Relaxed structures from a DFT study of the etch step (*C)3Si(OH) + HBr(g) → (*C)2SiBr(OH) + *CH (HBr breaking the Si-C back bond) on 4H-SiC(0001), with one OH on each top Si atom

They can include metastable forms, forms that only their symmetry keeps from distorting, and reference structures, such as a clean host or a free molecule. Many lattices were held, and may come from another functional. Learned potentials proposed many of the starting structures, and made any amorphous part.

A slab (1 Br, 48 C, 25 H, 12 O and 48 Si atoms), relaxed in r2SCAN+rVV10 with the first 36 atoms held:
134
Lattice="10.6518 0 0 -5.3259 9.2248 0 0 0 27.5" pbc="T T F"
H 0 0 6
H 5.326 0 6
H 2.663 1.538 6
H 7.989 1.538 6
H 0 3.075 6
H 5.326 3.075 6
H -2.663 4.613 6
H 2.663 4.613 6
H 0 6.15 6
H 5.326 6.15 6
H -2.663 7.688 6
H 2.663 7.688 6
C 0 0 7.098
C 5.326 0 7.098
C 2.663 1.537 7.098
C 7.989 1.537 7.098
C 0 3.075 7.098
C 5.326 3.075 7.098
C -2.663 4.612 7.098
C 2.663 4.612 7.098
C 0 6.15 7.098
C 5.326 6.15 7.098
C -2.663 7.687 7.098
C 2.663 7.687 7.098
Si 3.551 0 7.729
Si 8.877 0 7.729
Si 0.888 1.537 7.729
Si 6.214 1.537 7.729
Si -1.775 3.075 7.729
Si 3.551 3.075 7.729
Si 0.888 4.612 7.729
Si 6.213 4.612 7.729
Si -1.775 6.15 7.729
Si 3.551 6.15 7.729
Si -4.438 7.687 7.729
Si 0.888 7.687 7.729
C 8.875 0.004 9.618
C 0.888 1.538 9.611
C 6.215 1.537 9.619
C -1.776 3.076 9.619
C 3.555 3.076 9.618
C 0.888 4.612 9.611
C 6.214 4.611 9.62
C -1.779 6.145 9.622
C 3.553 6.152 9.611
C -4.438 7.688 9.612
C 0.887 7.686 9.612
C -1.775 9.223 9.612
Si 0.001 0.001 10.241
Si 2.664 1.537 10.239
Si 7.988 1.542 10.25
Si 0.002 3.075 10.241
Si 2.664 4.616 10.239
Si -0.001 6.147 10.242
Si 5.327 6.152 10.243
Si -2.664 7.687 10.244
Si 2.662 7.687 10.239
Si -0.001 9.222 10.241
Si 5.331 3.074 10.25
Si 7.985 4.607 10.258
C 0.001 -0.001 12.118
C 2.664 1.539 12.114
C 7.989 1.542 12.148
C 0.004 3.075 12.118
C 5.332 3.072 12.149
C 2.664 4.619 12.112
C -0.003 6.146 12.118
C 5.329 6.152 12.122
C -2.664 7.688 12.122
C 2.663 7.688 12.115
C -0.001 9.221 12.118
C 7.981 4.602 12.166
Si 1.776 0.005 12.757
Si -0.871 1.536 12.759
Si 4.431 1.526 12.755
Si 1.781 3.081 12.75
Si 7.097 3.061 12.777
Si -0.878 4.608 12.769
Si 4.432 4.624 12.753
Si -3.554 6.163 12.777
Si 1.773 6.155 12.754
Si -0.888 7.682 12.759
Si 4.437 7.688 12.758
Si 1.772 9.216 12.753
C 1.785 0.018 14.639
C -0.846 1.533 14.643
C 4.434 1.524 14.636
C 1.791 3.094 14.623
C -0.868 4.609 14.647
C 4.422 4.635 14.63
C 1.774 6.169 14.636
C -0.88 7.684 14.64
C 4.441 7.685 14.636
C 1.777 9.223 14.63
C -3.548 6.186 14.663
C 7.108 3.112 14.762
Si 8.087 1.423 15.275
Si 2.661 1.558 15.26
Si 0.039 3.078 15.28
Si 5.197 3.092 15.261
Si 2.654 4.641 15.259
Si -2.61 4.709 15.309
Si 0.017 6.151 15.267
Si 5.328 6.155 15.287
Si -2.643 7.722 15.269
Si 2.676 7.688 15.267
Si -5.296 9.199 15.269
Si 0.01 9.215 15.272
H 7.005 2.833 15.855
O 7.955 1.366 16.871
O 2.785 1.624 16.895
O 0.29 3.03 16.882
O 5.329 3.08 16.885
O 2.781 4.708 16.894
O -2.583 4.834 16.911
O 0.14 6.103 16.905
O 5.359 6.15 16.912
O 2.765 7.75 16.903
O -2.48 7.796 16.901
O -5.182 9.135 16.902
O 0.079 9.157 16.908
H 1.995 2 17.323
H 1.975 5.005 17.346
H 2.02 8.2 17.332
H -0.719 8.783 17.317
H 4.684 2.537 17.364
H 4.626 5.693 17.351
H -0.68 5.885 17.377
H -3.297 7.948 17.401
H 4.693 8.771 17.356
H 8.322 1.904 17.639
H -0.377 3.016 17.629
H -2.404 4.194 17.657
Br -1.694 3.023 19.235

A slab (1 Br, 48 C, 25 H, 12 O and 48 Si atoms), relaxed in r2SCAN+rVV10 with the first 36 atoms held:
134
Lattice="10.6518 0 0 -5.3259 9.2248 0 0 0 27.5" pbc="T T F"
H 0 0 6
H 5.326 0 6
H 2.663 1.538 6
H 7.989 1.538 6
H 0 3.075 6
H 5.326 3.075 6
H -2.663 4.613 6
H 2.663 4.613 6
H 0 6.15 6
H 5.326 6.15 6
H -2.663 7.688 6
H 2.663 7.688 6
C 0 0 7.098
C 5.326 0 7.098
C 2.663 1.537 7.098
C 7.989 1.537 7.098
C 0 3.075 7.098
C 5.326 3.075 7.098
C -2.663 4.612 7.098
C 2.663 4.612 7.098
C 0 6.15 7.098
C 5.326 6.15 7.098
C -2.663 7.687 7.098
C 2.663 7.687 7.098
Si 3.551 0 7.729
Si 8.877 0 7.729
Si 0.888 1.537 7.729
Si 6.214 1.537 7.729
Si -1.775 3.075 7.729
Si 3.551 3.075 7.729
Si 0.888 4.612 7.729
Si 6.213 4.612 7.729
Si -1.775 6.15 7.729
Si 3.551 6.15 7.729
Si -4.438 7.687 7.729
Si 0.888 7.687 7.729
C 3.55 0 9.611
C 8.874 0.005 9.619
C 0.888 1.537 9.611
C 6.214 1.537 9.62
C -1.777 3.076 9.617
C 3.558 3.075 9.621
C 0.888 4.612 9.612
C 6.214 4.611 9.619
C -1.778 6.149 9.619
C 3.551 6.151 9.61
C 0.887 7.687 9.611
C 6.213 7.687 9.614
Si 0 0 10.243
Si 2.663 1.537 10.242
Si 0.002 3.073 10.24
Si 2.664 4.613 10.24
Si 7.987 4.611 10.249
Si 0 6.151 10.24
Si 5.323 6.15 10.242
Si -2.663 7.69 10.244
Si 2.663 7.688 10.239
Si -0.003 9.221 10.244
Si 7.986 1.544 10.25
Si 5.335 3.074 10.256
C 2.663 1.539 12.116
C 7.986 1.547 12.15
C 0 3.07 12.116
C -2.662 4.616 12.147
C 2.664 4.613 12.114
C 5.322 6.146 12.12
C 0 6.152 12.117
C -2.664 7.692 12.124
C 2.663 7.689 12.112
C -0.003 9.218 12.122
C 5.324 9.221 12.12
C 5.344 3.071 12.163
Si 1.775 6.152 12.749
Si 1.771 0.006 12.762
Si -0.881 1.532 12.762
Si 4.431 1.523 12.763
Si 1.776 3.077 12.754
Si 7.122 3.086 12.774
Si -0.871 4.612 12.751
Si 4.431 4.613 12.763
Si -3.56 6.167 12.757
Si -0.891 7.683 12.772
Si 4.434 7.682 12.759
Si 1.769 9.216 12.755
C 1.759 0.013 14.646
C 4.411 1.508 14.636
C 9.762 1.522 14.641
C 1.766 3.08 14.629
C -0.87 4.61 14.626
C 4.417 4.603 14.641
C -3.57 6.189 14.634
C 1.773 6.153 14.626
C 4.432 7.668 14.644
C 1.763 9.198 14.626
C -0.895 7.676 14.669
C 7.064 3.068 14.774
Si 8.025 1.417 15.294
Si 2.635 1.541 15.268
Si 5.211 3.046 15.287
Si -0.001 3.064 15.279
Si 2.644 4.619 15.257
Si -2.582 4.787 15.272
Si 0.025 6.148 15.268
Si 5.315 6.129 15.277
Si -2.67 7.727 15.295
Si 2.665 7.672 15.256
Si -0.009 9.211 15.285
Si 5.325 9.2 15.266
H 7.364 3.184 15.848
O 8.01 1.356 16.904
O 2.564 1.532 16.903
O 5.081 2.857 16.895
O -0.002 3.1 16.908
O 2.734 4.676 16.897
O -2.381 4.781 16.864
O 5.412 6.039 16.904
O 0.188 6.081 16.897
O -2.616 7.722 16.915
O 2.77 7.716 16.895
O 0.063 9.144 16.916
O -5.241 9.17 16.906
H 3.197 2.128 17.334
H 0.484 2.38 17.337
H 1.924 5.021 17.313
H 1.974 8.042 17.345
H 4.59 8.897 17.345
H 5.448 0.769 17.376
H -0.615 5.825 17.38
H 4.604 5.752 17.357
H -3.378 8.092 17.381
H 7.856 2.025 17.625
H 5.657 3.213 17.643
H 7.698 4.525 17.645
Br 7 3.305 19.176

A slab (1 Br, 48 C, 25 H, 12 O and 48 Si atoms), relaxed in r2SCAN+rVV10 with the first 36 atoms held:
134
Lattice="10.6518 0 0 -5.3259 9.2248 0 0 0 27.5" pbc="T T F"
H 0 0 6
H 5.326 0 6
H 2.663 1.538 6
H 7.989 1.538 6
H 0 3.075 6
H 5.326 3.075 6
H -2.663 4.613 6
H 2.663 4.613 6
H 0 6.15 6
H 5.326 6.15 6
H -2.663 7.688 6
H 2.663 7.688 6
C 0 0 7.098
C 5.326 0 7.098
C 2.663 1.537 7.098
C 7.989 1.537 7.098
C 0 3.075 7.098
C 5.326 3.075 7.098
C -2.663 4.612 7.098
C 2.663 4.612 7.098
C 0 6.15 7.098
C 5.326 6.15 7.098
C -2.663 7.687 7.098
C 2.663 7.687 7.098
Si 3.551 0 7.729
Si 8.877 0 7.729
Si 0.888 1.537 7.729
Si 6.214 1.537 7.729
Si -1.775 3.075 7.729
Si 3.551 3.075 7.729
Si 0.888 4.612 7.729
Si 6.213 4.612 7.729
Si -1.775 6.15 7.729
Si 3.551 6.15 7.729
Si -4.438 7.687 7.729
Si 0.888 7.687 7.729
C 0.881 1.548 9.614
C 6.212 1.533 9.608
C -1.778 3.08 9.622
C 3.549 3.076 9.602
C 0.887 4.618 9.618
C 6.22 4.61 9.622
C -1.779 6.146 9.632
C 3.563 6.15 9.614
C -4.433 7.69 9.619
C 0.885 7.68 9.617
C -1.78 9.221 9.618
C 3.551 9.224 9.602
Si -0.003 0.005 10.232
Si 2.658 1.542 10.23
Si 7.989 1.533 10.229
Si 5.321 3.071 10.228
Si 2.669 4.615 10.234
Si 2.667 7.686 10.23
Si -0.003 9.219 10.239
Si -0.006 3.09 10.255
Si -2.663 4.611 10.277
Si -0.006 6.146 10.265
Si 5.342 6.15 10.253
Si -2.663 7.683 10.266
C -0.005 0.009 12.104
C 2.653 1.548 12.1
C 7.991 1.524 12.098
C -0.011 3.102 12.146
C 5.311 3.064 12.098
C 2.674 4.617 12.106
C 5.354 6.149 12.144
C 2.672 7.685 12.098
C -0.001 9.22 12.116
C 7.981 4.596 12.198
C -0.009 6.147 12.165
C -2.661 7.683 12.169
Si 1.764 0.021 12.734
Si 4.422 1.527 12.732
Si -0.889 1.55 12.744
Si 7.073 3.026 12.732
Si 1.774 3.093 12.744
Si 4.45 4.612 12.743
Si 1.79 6.153 12.741
Si 4.449 7.688 12.736
Si 1.779 9.213 12.734
Si -3.531 6.139 12.848
Si -0.877 7.696 12.799
Si -0.903 4.624 12.857
C 1.742 0.079 14.603
C 4.398 1.512 14.611
C -0.886 1.573 14.623
C 6.994 2.892 14.61
C 1.781 3.123 14.619
C 4.477 4.614 14.625
C 1.838 6.169 14.6
C 4.471 7.697 14.609
C 1.783 9.197 14.612
C -0.871 7.717 14.709
H 7.502 3.826 14.826
C -0.852 4.667 14.819
C -3.515 6.212 14.801
Si -0.014 0.025 15.214
Si 8.008 1.463 15.245
Si 2.636 1.586 15.23
Si 5.247 3.024 15.229
Si 2.706 4.638 15.23
Si 2.717 7.696 15.218
Si 5.345 0.02 15.263
Si 0.026 3.088 15.301
Si 5.332 6.16 15.293
Si -2.678 7.851 15.29
Si 0.133 6.223 15.361
Si -2.347 5.161 15.864
O 8.05 1.282 16.872
O 2.534 1.638 16.877
O 5.019 2.825 16.86
O 0.041 3.024 16.944
O 2.816 4.683 16.877
O 5.284 6.123 16.93
O -1.612 6.168 16.929
O 0.74 6.242 16.926
O 2.931 7.752 16.857
O -2.846 8.133 16.926
O -5.276 9.202 16.871
O 0.064 9.202 16.906
H 2.049 5.197 17.217
H -3.672 8.598 17.184
H 4.6 8.74 17.24
H 5.542 0.84 17.317
H 8.687 1.851 17.326
H 3.241 2.183 17.262
H 0.774 2.484 17.292
H 4.41 5.865 17.271
H -2.165 6.919 17.325
H 2.117 7.955 17.338
H 5.478 3.473 17.418
H 0.013 6.196 17.56
Br 7.572 4.057 17.76

A slab (1 Br, 48 C, 25 H, 12 O and 48 Si atoms), relaxed in r2SCAN+rVV10 with the first 36 atoms held:
134
Lattice="10.6518 0 0 -5.3259 9.2248 0 0 0 27.5" pbc="T T F"
H 0 0 6
H 5.326 0 6
H 2.663 1.538 6
H 7.989 1.538 6
H 0 3.075 6
H 5.326 3.075 6
H -2.663 4.613 6
H 2.663 4.613 6
H 0 6.15 6
H 5.326 6.15 6
H -2.663 7.688 6
H 2.663 7.688 6
C 0 0 7.098
C 5.326 0 7.098
C 2.663 1.537 7.098
C 7.989 1.537 7.098
C 0 3.075 7.098
C 5.326 3.075 7.098
C -2.663 4.612 7.098
C 2.663 4.612 7.098
C 0 6.15 7.098
C 5.326 6.15 7.098
C -2.663 7.687 7.098
C 2.663 7.687 7.098
Si 3.551 0 7.729
Si 8.877 0 7.729
Si 0.888 1.537 7.729
Si 6.214 1.537 7.729
Si -1.775 3.075 7.729
Si 3.551 3.075 7.729
Si 0.888 4.612 7.729
Si 6.213 4.612 7.729
Si -1.775 6.15 7.729
Si 3.551 6.15 7.729
Si -4.438 7.687 7.729
Si 0.888 7.687 7.729
C 8.877 -0.001 9.615
C 0.888 1.539 9.615
C 6.214 1.538 9.615
C -1.775 3.074 9.616
C 3.551 3.073 9.615
C 0.888 4.614 9.615
C 6.214 4.613 9.615
C -1.775 6.149 9.616
C 3.552 6.149 9.615
C -4.438 7.689 9.616
C 0.888 7.689 9.614
C -1.775 9.223 9.616
Si 0.001 0.002 10.243
Si 5.326 0.001 10.244
Si 2.663 1.535 10.243
Si 7.989 1.536 10.244
Si 0 3.077 10.243
Si 5.326 3.076 10.244
Si -2.663 4.611 10.245
Si 2.664 4.611 10.243
Si 0.001 6.152 10.243
Si 5.327 6.151 10.244
Si -2.663 7.685 10.245
Si 2.663 7.686 10.243
C 0.001 0.006 12.125
C 5.327 0.004 12.126
C 2.664 1.532 12.125
C 7.99 1.533 12.126
C 0 3.08 12.124
C 5.327 3.079 12.126
C 2.664 4.608 12.124
C 7.989 4.609 12.129
C 0.001 6.155 12.124
C 5.328 6.154 12.127
C -2.663 7.682 12.129
C 2.664 7.684 12.124
Si -0.887 1.545 12.76
Si 4.439 1.543 12.76
Si 1.776 3.069 12.759
Si 7.103 3.069 12.761
Si -0.886 4.619 12.76
Si 4.439 4.618 12.758
Si 1.776 6.144 12.758
Si 7.102 6.143 12.767
Si -0.886 7.693 12.761
Si 4.439 7.695 12.756
Si -3.55 9.219 12.761
Si 1.776 9.219 12.76
C 4.445 1.554 14.649
C 1.782 3.058 14.648
C -0.879 4.631 14.649
C 4.444 4.628 14.649
C 1.783 6.133 14.648
C 4.445 7.707 14.646
C -0.881 1.556 14.651
C 7.108 3.058 14.652
C 7.106 6.132 14.668
C -0.881 7.703 14.652
C -3.544 9.208 14.653
C 1.782 9.208 14.652
Si 0.014 0.023 15.259
Si 5.339 0.02 15.263
Si 2.677 1.52 15.26
Si 8.003 1.519 15.263
Si 0.015 3.096 15.261
Si 5.339 3.092 15.258
Si -2.645 4.588 15.267
Si 2.675 4.591 15.262
Si 0.016 6.169 15.262
Si 5.331 6.169 15.251
Si -2.647 7.672 15.267
Si 2.675 7.668 15.255
O 0.119 0.09 16.908
O 5.452 0.093 16.909
O 8.113 1.45 16.911
O 2.79 1.457 16.908
O 0.126 3.168 16.908
O 5.457 3.161 16.902
O -2.506 4.516 16.91
O 2.777 4.521 16.908
O 0.133 6.241 16.909
O 5.35 6.283 16.916
O -2.514 7.617 16.914
O 2.799 7.591 16.905
H 4.538 6.72 17.242
H 4.649 0.435 17.334
H 9.975 0.462 17.326
H 1.984 1.125 17.336
H 7.307 1.112 17.336
H -0.668 3.543 17.325
H 1.975 4.165 17.325
H -0.666 6.587 17.339
H 2.008 7.221 17.332
H 4.646 3.443 17.354
H 7.407 4.099 17.382
H -3.318 7.349 17.382
H 5.819 5.5 18.419
Br 6.161 5.042 19.757

A slab (1 Br, 48 C, 25 H, 12 O and 48 Si atoms), relaxed in r2SCAN+rVV10 with the first 36 atoms held:
134
Lattice="10.6518 0 0 -5.3259 9.2248 0 0 0 27.5" pbc="T T F"
H 0 0 6
H 5.326 0 6
H 2.663 1.538 6
H 7.989 1.538 6
H 0 3.075 6
H 5.326 3.075 6
H -2.663 4.613 6
H 2.663 4.613 6
H 0 6.15 6
H 5.326 6.15 6
H -2.663 7.688 6
H 2.663 7.688 6
C 0 0 7.098
C 5.326 0 7.098
C 2.663 1.537 7.098
C 7.989 1.537 7.098
C 0 3.075 7.098
C 5.326 3.075 7.098
C -2.663 4.612 7.098
C 2.663 4.612 7.098
C 0 6.15 7.098
C 5.326 6.15 7.098
C -2.663 7.687 7.098
C 2.663 7.687 7.098
Si 3.551 0 7.729
Si 8.877 0 7.729
Si 0.888 1.537 7.729
Si 6.214 1.537 7.729
Si -1.775 3.075 7.729
Si 3.551 3.075 7.729
Si 0.888 4.612 7.729
Si 6.213 4.612 7.729
Si -1.775 6.15 7.729
Si 3.551 6.15 7.729
Si -4.438 7.687 7.729
Si 0.888 7.687 7.729
C 3.551 0 9.615
C 8.877 0.001 9.615
C 0.887 1.536 9.615
C 6.214 1.536 9.614
C -1.776 3.076 9.615
C 3.55 3.076 9.614
C 0.888 4.612 9.615
C 6.214 4.612 9.615
C -1.775 6.151 9.616
C 3.551 6.151 9.615
C -4.438 7.686 9.616
C 0.888 7.685 9.615
Si 2.663 1.538 10.242
Si 7.989 1.538 10.242
Si 0 3.074 10.243
Si 5.326 3.074 10.242
Si -2.662 4.615 10.244
Si 2.664 4.615 10.243
Si 0 6.148 10.245
Si 5.326 6.148 10.245
Si -2.663 7.689 10.244
Si 2.663 7.689 10.244
Si -5.326 9.223 10.245
Si 0.001 9.222 10.243
C 2.663 1.54 12.122
C 7.989 1.54 12.123
C 0 3.072 12.124
C 5.326 3.072 12.121
C -2.661 4.617 12.127
C 2.664 4.618 12.124
C 0 6.145 12.128
C 5.326 6.145 12.128
C -2.664 7.692 12.127
C 2.663 7.691 12.127
C 0.001 9.22 12.125
C 5.326 9.22 12.127
Si 1.775 0.006 12.762
Si 7.102 0.005 12.762
Si 4.439 1.533 12.754
Si 9.764 1.533 12.758
Si 1.778 3.08 12.754
Si 7.101 3.079 12.755
Si -0.887 4.606 12.764
Si 4.439 4.606 12.761
Si -3.551 6.156 12.762
Si 1.776 6.155 12.761
Si -0.888 7.682 12.76
Si 4.438 7.681 12.763
C 4.443 1.526 14.639
C 9.768 1.527 14.648
C 1.783 3.088 14.639
C 7.104 3.086 14.639
C 1.777 0.015 14.658
C 7.103 0.014 14.657
C -0.884 4.598 14.664
C 4.44 4.597 14.656
C -3.547 6.165 14.655
C 1.779 6.166 14.651
C -0.886 7.674 14.65
C 4.441 7.671 14.654
Si 0.012 3.061 15.25
Si 2.672 1.551 15.255
Si 7.991 1.551 15.261
Si 5.331 3.061 15.257
Si -2.661 4.623 15.257
Si 2.668 4.629 15.259
Si 0.011 6.14 15.264
Si 5.335 6.131 15.268
Si -2.653 7.704 15.265
Si 2.673 7.705 15.267
Si 0.003 9.213 15.257
Si 5.33 9.209 15.262
O 7.927 1.545 16.911
O 2.621 1.565 16.909
O 0.021 3.022 16.916
O 5.281 3.051 16.909
O -2.566 4.637 16.905
O 2.755 4.678 16.91
O 0.152 6.103 16.908
O 5.442 6.059 16.914
O -2.532 7.763 16.913
O 2.784 7.775 16.914
O -5.228 9.159 16.911
O 0.078 9.178 16.909
H 3.215 2.223 17.307
H 8.408 2.27 17.336
H 0.642 2.356 17.264
H 5.828 2.354 17.305
H 7.294 4.99 17.342
H 1.978 5.086 17.326
H 4.662 5.665 17.337
H -3.319 8.128 17.35
H 1.999 8.153 17.343
H -0.723 8.805 17.313
H 4.623 8.795 17.324
H -0.654 5.901 17.408
H -0.453 3.818 18.447
Br -0.685 4.298 19.796

A slab (1 Br, 48 C, 25 H, 12 O and 48 Si atoms), relaxed in r2SCAN+rVV10 with the first 36 atoms held:
134
Lattice="10.6518 0 0 -5.3259 9.2248 0 0 0 27.5" pbc="T T F"
H 0 0 6
H 5.326 0 6
H 2.663 1.538 6
H 7.989 1.538 6
H 0 3.075 6
H 5.326 3.075 6
H -2.663 4.613 6
H 2.663 4.613 6
H 0 6.15 6
H 5.326 6.15 6
H -2.663 7.688 6
H 2.663 7.688 6
C 0 0 7.098
C 5.326 0 7.098
C 2.663 1.537 7.098
C 7.989 1.537 7.098
C 0 3.075 7.098
C 5.326 3.075 7.098
C -2.663 4.612 7.098
C 2.663 4.612 7.098
C 0 6.15 7.098
C 5.326 6.15 7.098
C -2.663 7.687 7.098
C 2.663 7.687 7.098
Si 3.551 0 7.729
Si 8.877 0 7.729
Si 0.888 1.537 7.729
Si 6.214 1.537 7.729
Si -1.775 3.075 7.729
Si 3.551 3.075 7.729
Si 0.888 4.612 7.729
Si 6.213 4.612 7.729
Si -1.775 6.15 7.729
Si 3.551 6.15 7.729
Si -4.438 7.687 7.729
Si 0.888 7.687 7.729
C 3.551 0 9.615
C 8.877 0 9.616
C 0.887 1.537 9.616
C 6.216 1.537 9.615
C -1.775 3.075 9.616
C 3.55 3.075 9.613
C 0.887 4.611 9.614
C 6.213 4.613 9.615
C -1.776 6.151 9.614
C 3.552 6.15 9.615
C -4.439 7.689 9.616
C 0.889 7.686 9.615
Si 5.328 0 10.241
Si 10.65 0.001 10.25
Si 2.663 1.537 10.242
Si 7.992 1.537 10.246
Si -0.001 3.073 10.246
Si 5.326 3.075 10.24
Si -2.663 4.613 10.243
Si 2.662 4.613 10.241
Si 0 6.149 10.241
Si 5.327 6.152 10.245
Si -2.664 7.688 10.244
Si 2.665 7.687 10.244
C 5.328 -0.001 12.122
C 10.649 0 12.137
C 2.662 1.537 12.122
C 7.992 1.538 12.13
C 0.001 3.072 12.13
C 5.324 3.073 12.118
C -2.663 4.612 12.124
C 2.663 4.614 12.119
C -0.001 6.149 12.121
C 5.329 6.151 12.127
C -2.664 7.689 12.127
C 2.665 7.688 12.127
Si 1.774 0.003 12.763
Si 7.103 0 12.758
Si -0.887 1.539 12.779
Si 4.437 1.536 12.753
Si 1.778 3.077 12.757
Si 7.098 3.075 12.753
Si -0.886 4.611 12.759
Si 4.438 4.612 12.752
Si -3.548 6.149 12.763
Si 1.774 6.15 12.756
Si -0.887 7.686 12.753
Si 4.439 7.684 12.77
C 7.106 0.001 14.65
C 4.44 1.531 14.644
C 1.782 3.079 14.644
C 7.095 3.074 14.638
C -0.886 4.612 14.646
C 4.438 4.61 14.632
C 1.773 6.153 14.644
C -0.884 7.688 14.641
C 1.777 0.006 14.654
C -0.884 1.537 14.69
C -3.543 6.151 14.661
C 4.441 7.679 14.67
Si 5.322 3.075 15.249
Si 7.989 4.605 15.247
Si 0.009 9.222 15.245
Si 2.672 1.546 15.255
Si 7.985 1.542 15.267
Si 0.011 3.082 15.278
Si 2.665 4.617 15.254
Si 5.327 6.136 15.273
Si 0.002 6.152 15.258
Si -2.651 7.695 15.252
Si 2.666 7.685 15.262
Si -5.313 9.213 15.284
O 2.806 1.584 16.904
O 7.993 1.6 16.922
O 0.037 3.052 16.924
O 5.361 3.091 16.903
O 7.943 4.543 16.911
O 2.625 4.581 16.902
O 0.082 6.142 16.906
O 5.304 6.142 16.918
O -2.482 7.707 16.896
O 2.728 7.682 16.917
O -5.156 9.151 16.922
O 0.142 9.215 16.901
H 8.048 3.629 17.24
H 7.132 1.382 17.315
H 4.51 2.832 17.296
H 0.358 3.876 17.324
H 5.57 5.299 17.316
H 2.819 5.436 17.316
H 1.872 7.877 17.33
H 1.975 1.766 17.368
H -0.708 6.447 17.38
H -3.298 7.854 17.397
H 4.69 8.921 17.407
H -0.706 9.142 17.366
H -2.494 5.406 18.401
Br -2.208 5.924 19.734

A slab (1 Br, 48 C, 25 H, 12 O and 48 Si atoms), relaxed in r2SCAN+rVV10 with the first 36 atoms held:
134
Lattice="10.6518 0 0 -5.3259 9.2248 0 0 0 27.5" pbc="T T F"
H 0 0 6
H 5.326 0 6
H 2.663 1.538 6
H 7.989 1.538 6
H 0 3.075 6
H 5.326 3.075 6
H -2.663 4.613 6
H 2.663 4.613 6
H 0 6.15 6
H 5.326 6.15 6
H -2.663 7.688 6
H 2.663 7.688 6
C 0 0 7.098
C 5.326 0 7.098
C 2.663 1.537 7.098
C 7.989 1.537 7.098
C 0 3.075 7.098
C 5.326 3.075 7.098
C -2.663 4.612 7.098
C 2.663 4.612 7.098
C 0 6.15 7.098
C 5.326 6.15 7.098
C -2.663 7.687 7.098
C 2.663 7.687 7.098
Si 3.551 0 7.729
Si 8.877 0 7.729
Si 0.888 1.537 7.729
Si 6.214 1.537 7.729
Si -1.775 3.075 7.729
Si 3.551 3.075 7.729
Si 0.888 4.612 7.729
Si 6.213 4.612 7.729
Si -1.775 6.15 7.729
Si 3.551 6.15 7.729
Si -4.438 7.687 7.729
Si 0.888 7.687 7.729
C 3.551 0.001 9.615
C 8.877 0.002 9.615
C 0.888 1.536 9.614
C 6.214 1.536 9.615
C -1.775 3.076 9.615
C 3.551 3.076 9.615
C 0.888 4.611 9.615
C 6.214 4.611 9.615
C -1.775 6.151 9.615
C 3.551 6.151 9.615
C -4.438 7.686 9.615
C 0.888 7.686 9.615
Si 2.664 1.539 10.243
Si 7.989 1.54 10.245
Si 0.001 3.073 10.243
Si 5.327 3.073 10.244
Si -2.663 4.614 10.245
Si 2.664 4.614 10.243
Si 0 6.148 10.243
Si 5.327 6.148 10.243
Si -2.663 7.689 10.243
Si 2.663 7.689 10.243
Si -5.326 9.224 10.244
Si 0.001 9.223 10.244
C 2.664 1.542 12.124
C 7.989 1.543 12.128
C 0.001 3.07 12.124
C 5.327 3.07 12.127
C -2.662 4.616 12.128
C 2.664 4.617 12.125
C 0.001 6.145 12.125
C 5.327 6.146 12.125
C -2.662 7.692 12.125
C 2.664 7.692 12.125
C 0.001 9.219 12.125
C 5.327 9.221 12.125
Si 1.776 0.006 12.76
Si 7.102 0.006 12.761
Si 4.439 1.53 12.757
Si 9.765 1.532 12.761
Si 1.776 3.082 12.759
Si 7.102 3.082 12.765
Si -0.885 4.606 12.76
Si 4.439 4.607 12.759
Si -3.549 6.156 12.761
Si 1.777 6.157 12.759
Si -0.887 7.68 12.76
Si 4.439 7.682 12.76
C 4.445 1.519 14.647
C 1.783 3.092 14.649
C -0.879 4.594 14.648
C 4.445 4.597 14.65
C 1.783 6.167 14.649
C 4.445 7.672 14.649
C 1.782 0.016 14.651
C 7.108 0.017 14.652
C 9.771 1.521 14.652
C 7.106 3.093 14.665
C -3.544 6.167 14.65
C -0.881 7.669 14.651
Si 2.675 1.556 15.256
Si 8.005 1.555 15.266
Si 0.015 3.055 15.262
Si 5.333 3.056 15.252
Si -2.646 4.638 15.264
Si 2.675 4.633 15.262
Si 0.015 6.129 15.26
Si 5.339 6.132 15.259
Si -2.649 7.707 15.263
Si 2.678 7.706 15.261
Si -5.312 9.205 15.263
Si 0.014 9.202 15.259
O 2.794 1.631 16.906
O 8.133 1.613 16.913
O 5.363 2.946 16.916
O 0.13 2.984 16.909
O -2.512 4.71 16.908
O 2.78 4.705 16.909
O 0.126 6.057 16.908
O 5.455 6.065 16.903
O -2.544 7.773 16.911
O 2.789 7.772 16.909
O -5.2 9.132 16.909
O 0.118 9.134 16.909
H 2.002 2.002 17.331
H 4.554 2.511 17.253
H -0.668 2.632 17.337
H 1.98 5.063 17.326
H -0.665 5.676 17.324
H -3.347 8.121 17.333
H 1.986 8.116 17.334
H -0.676 8.759 17.326
H 4.651 8.783 17.333
H 7.334 1.909 17.373
H 7.405 5.143 17.372
H 4.644 5.774 17.351
H 5.846 3.74 18.455
Br 6.195 4.19 19.789
